Relaxed structures: Ni2Mo3O8

In Ni2Mo3O8, one Ni atom in 4 (6-fold site) was replaced by Zn, In or Au. All runs used one cell of 26 atoms, in which the atoms and the lattice relaxed.

Zn substituting for Ni (6-fold site) in Ni2Mo3O8 (P63mc), 1 in 4, spin-polarized, relaxed in r2SCAN (doubtful: the cells may differ in a second way, such as a distortion that only some of them made, so their differences needn't come from the stated change):
{"group": "P3m1", "cell": {"a": 5.746, "c": 10.207}, "sites": [["Mo", "3d", 0.182, 0.3641, 0.7047], ["Mo", "3d", 0.3644, 0.1822, 0.2007], ["Ni", "1b", "1/3", "2/3", 0.0242], ["Ni", "1c", "2/3", "1/3", 0.5222], ["Ni", "1c", "2/3", "1/3", 0.9133], ["O", "1a", 0, 0, 0.1031], ["O", "1a", 0, 0, 0.6076], ["O", "1b", "1/3", "2/3", 0.8426], ["O", "1c", "2/3", "1/3", 0.3399], ["O", "3d", 0.0304, 0.5152, 0.5711], ["O", "3d", 0.1691, 0.3381, 0.294], ["O", "3d", 0.3428, 0.1714, 0.797], ["O", "3d", 0.5168, 0.0335, 0.0665], ["Zn", "1b", "1/3", "2/3", 0.4108]]}

Zn substituting for Ni (6-fold site) in Ni2Mo3O8 (P63mc), 1 in 4, spin-polarized, relaxed in PBEsol (doubtful: the cells may differ in a second way, such as a distortion that only some of them made, so their differences needn't come from the stated change):
{"group": "P3m1", "cell": {"a": 5.72, "c": 10.196}, "sites": [["Mo", "3d", 0.1811, 0.3622, 0.7057], ["Mo", "3d", 0.363, 0.1815, 0.1995], ["Ni", "1b", "1/3", "2/3", 0.0212], ["Ni", "1c", "2/3", "1/3", 0.5175], ["Ni", "1c", "2/3", "1/3", 0.9131], ["O", "1a", 0, 0, 0.1023], ["O", "1a", 0, 0, 0.6083], ["O", "1b", "1/3", "2/3", 0.8407], ["O", "1c", "2/3", "1/3", 0.3361], ["O", "3d", 0.0273, 0.5136, 0.5737], ["O", "3d", 0.1688, 0.3376, 0.294], ["O", "3d", 0.3435, 0.1717, 0.7988], ["O", "3d", 0.5161, 0.0323, 0.0665], ["Zn", "1b", "1/3", "2/3", 0.4116]]}

Zn substituting for Ni (6-fold site) in Ni2Mo3O8 (P63mc), 1 in 4, spin-polarized, relaxed in r2SCAN+rVV10 (doubtful: the cells may differ in a second way, such as a distortion that only some of them made, so their differences needn't come from the stated change):
{"group": "P3m1", "cell": {"a": 5.735, "c": 10.145}, "sites": [["Mo", "3d", 0.182, 0.3639, 0.7049], ["Mo", "3d", 0.3643, 0.1821, 0.2006], ["Ni", "1b", "1/3", "2/3", 0.0252], ["Ni", "1c", "2/3", "1/3", 0.5229], ["Ni", "1c", "2/3", "1/3", 0.9138], ["O", "1a", 0, 0, 0.1017], ["O", "1a", 0, 0, 0.6064], ["O", "1b", "1/3", "2/3", 0.8432], ["O", "1c", "2/3", "1/3", 0.3403], ["O", "3d", 0.0306, 0.5153, 0.5703], ["O", "3d", 0.1691, 0.3382, 0.2946], ["O", "3d", 0.343, 0.1715, 0.7976], ["O", "3d", 0.517, 0.0339, 0.0656], ["Zn", "1b", "1/3", "2/3", 0.4115]]}

In substituting for Ni (6-fold site) in Ni2Mo3O8 (P63mc), 1 in 4, spin-polarized, relaxed in r2SCAN (doubtful: the cells may differ in a second way, such as a distortion that only some of them made, so their differences needn't come from the stated change):
{"group": "P3m1", "cell": {"a": 5.733, "c": 10.361}, "sites": [["In", "1b", "1/3", "2/3", 0.4239], ["Mo", "3d", 0.1456, 0.2913, 0.7038], ["Mo", "3d", 0.3676, 0.1838, 0.1971], ["Ni", "1b", "1/3", "2/3", 0.9921], ["Ni", "1c", "2/3", "1/3", 0.5184], ["Ni", "1c", "2/3", "1/3", 0.9274], ["O", "1a", 0, 0, 0.103], ["O", "1a", 0, 0, 0.5671], ["O", "1b", "1/3", "2/3", 0.8008], ["O", "1c", "2/3", "1/3", 0.335], ["O", "3d", 0.027, 0.5135, 0.5883], ["O", "3d", 0.1657, 0.3313, 0.2965], ["O", "3d", 0.3393, 0.1697, 0.8145], ["O", "3d", 0.511, 0.022, 0.0658]]}

In substituting for Ni (6-fold site) in Ni2Mo3O8 (P63mc), 1 in 4, spin-polarized, relaxed in PBEsol (doubtful: the cells may differ in a second way, such as a distortion that only some of them made, so their differences needn't come from the stated change):
{"group": "P3m1", "cell": {"a": 5.728, "c": 10.189}, "sites": [["In", "1b", "1/3", "2/3", 0.4246], ["Mo", "3d", 0.1464, 0.2929, 0.7039], ["Mo", "3d", 0.3659, 0.183, 0.1968], ["Ni", "1b", "1/3", "2/3", 0.9926], ["Ni", "1c", "2/3", "1/3", 0.5204], ["Ni", "1c", "2/3", "1/3", 0.9254], ["O", "1a", 0, 0, 0.1013], ["O", "1a", 0, 0, 0.5662], ["O", "1b", "1/3", "2/3", 0.8019], ["O", "1c", "2/3", "1/3", 0.3354], ["O", "3d", 0.0284, 0.5142, 0.5862], ["O", "3d", 0.1651, 0.3302, 0.2957], ["O", "3d", 0.3404, 0.1702, 0.8159], ["O", "3d", 0.5093, 0.0186, 0.0675]]}

In substituting for Ni (6-fold site) in Ni2Mo3O8 (P63mc), 1 in 4, spin-polarized, relaxed in r2SCAN+rVV10 (doubtful: the cells may differ in a second way, such as a distortion that only some of them made, so their differences needn't come from the stated change):
{"group": "P3m1", "cell": {"a": 5.719, "c": 10.318}, "sites": [["In", "1b", "1/3", "2/3", 0.4242], ["Mo", "3d", 0.1458, 0.2915, 0.7039], ["Mo", "3d", 0.3674, 0.1837, 0.1968], ["Ni", "1b", "1/3", "2/3", 0.9916], ["Ni", "1c", "2/3", "1/3", 0.5183], ["Ni", "1c", "2/3", "1/3", 0.9274], ["O", "1a", 0, 0, 0.1017], ["O", "1a", 0, 0, 0.5664], ["O", "1b", "1/3", "2/3", 0.801], ["O", "1c", "2/3", "1/3", 0.3352], ["O", "3d", 0.0268, 0.5134, 0.5883], ["O", "3d", 0.1655, 0.331, 0.2969], ["O", "3d", 0.3395, 0.1697, 0.8153], ["O", "3d", 0.5107, 0.0214, 0.0654]]}

Au substituting for Ni (6-fold site) in Ni2Mo3O8 (P63mc), 1 in 4, spin-polarized, relaxed in r2SCAN (doubtful: the cells may differ in a second way, such as a distortion that only some of them made, so their differences needn't come from the stated change):
{"group": "P3m1", "cell": {"a": 5.723, "c": 10.571}, "sites": [["Au", "1b", "1/3", "2/3", 0.4277], ["Mo", "3d", 0.146, 0.292, 0.7081], ["Mo", "3d", 0.3615, 0.1807, 0.1916], ["Ni", "1b", "1/3", "2/3", 0.9873], ["Ni", "1c", "2/3", "1/3", 0.5169], ["Ni", "1c", "2/3", "1/3", 0.9257], ["O", "1a", 0, 0, 0.0937], ["O", "1a", 0, 0, 0.5741], ["O", "1b", "1/3", "2/3", 0.8047], ["O", "1c", "2/3", "1/3", 0.3293], ["O", "3d", 0.0104, 0.5052, 0.6047], ["O", "3d", 0.1651, 0.3303, 0.2785], ["O", "3d", 0.3345, 0.1672, 0.8201], ["O", "3d", 0.5096, 0.0193, 0.0657]]}

Au substituting for Ni (6-fold site) in Ni2Mo3O8 (P63mc), 1 in 4, spin-polarized, relaxed in PBEsol (doubtful: the cells may differ in a second way, such as a distortion that only some of them made, so their differences needn't come from the stated change):
{"group": "P3m1", "cell": {"a": 5.711, "c": 10.382}, "sites": [["Au", "1b", "1/3", "2/3", 0.4278], ["Mo", "3d", 0.147, 0.294, 0.7081], ["Mo", "3d", 0.3602, 0.1801, 0.192], ["Ni", "1b", "1/3", "2/3", 0.9911], ["Ni", "1c", "2/3", "1/3", 0.5146], ["Ni", "1c", "2/3", "1/3", 0.9247], ["O", "1a", 0, 0, 0.0925], ["O", "1a", 0, 0, 0.5734], ["O", "1b", "1/3", "2/3", 0.8063], ["O", "1c", "2/3", "1/3", 0.3299], ["O", "3d", 0.0098, 0.5049, 0.6025], ["O", "3d", 0.1653, 0.3305, 0.2811], ["O", "3d", 0.3367, 0.1684, 0.8205], ["O", "3d", 0.5098, 0.0196, 0.0642]]}

Au substituting for Ni (6-fold site) in Ni2Mo3O8 (P63mc), 1 in 4, spin-polarized, relaxed in r2SCAN+rVV10 (doubtful: the cells may differ in a second way, such as a distortion that only some of them made, so their differences needn't come from the stated change):
{"group": "P3m1", "cell": {"a": 5.709, "c": 10.515}, "sites": [["Au", "1b", "1/3", "2/3", 0.4281], ["Mo", "3d", 0.1461, 0.2922, 0.7079], ["Mo", "3d", 0.3613, 0.1806, 0.1917], ["Ni", "1b", "1/3", "2/3", 0.9869], ["Ni", "1c", "2/3", "1/3", 0.5159], ["Ni", "1c", "2/3", "1/3", 0.9261], ["O", "1a", 0, 0, 0.0927], ["O", "1a", 0, 0, 0.5728], ["O", "1b", "1/3", "2/3", 0.8044], ["O", "1c", "2/3", "1/3", 0.3298], ["O", "3d", 0.01, 0.505, 0.6041], ["O", "3d", 0.1652, 0.3304, 0.2797], ["O", "3d", 0.3346, 0.1673, 0.8208], ["O", "3d", 0.5093, 0.0186, 0.0654]]}
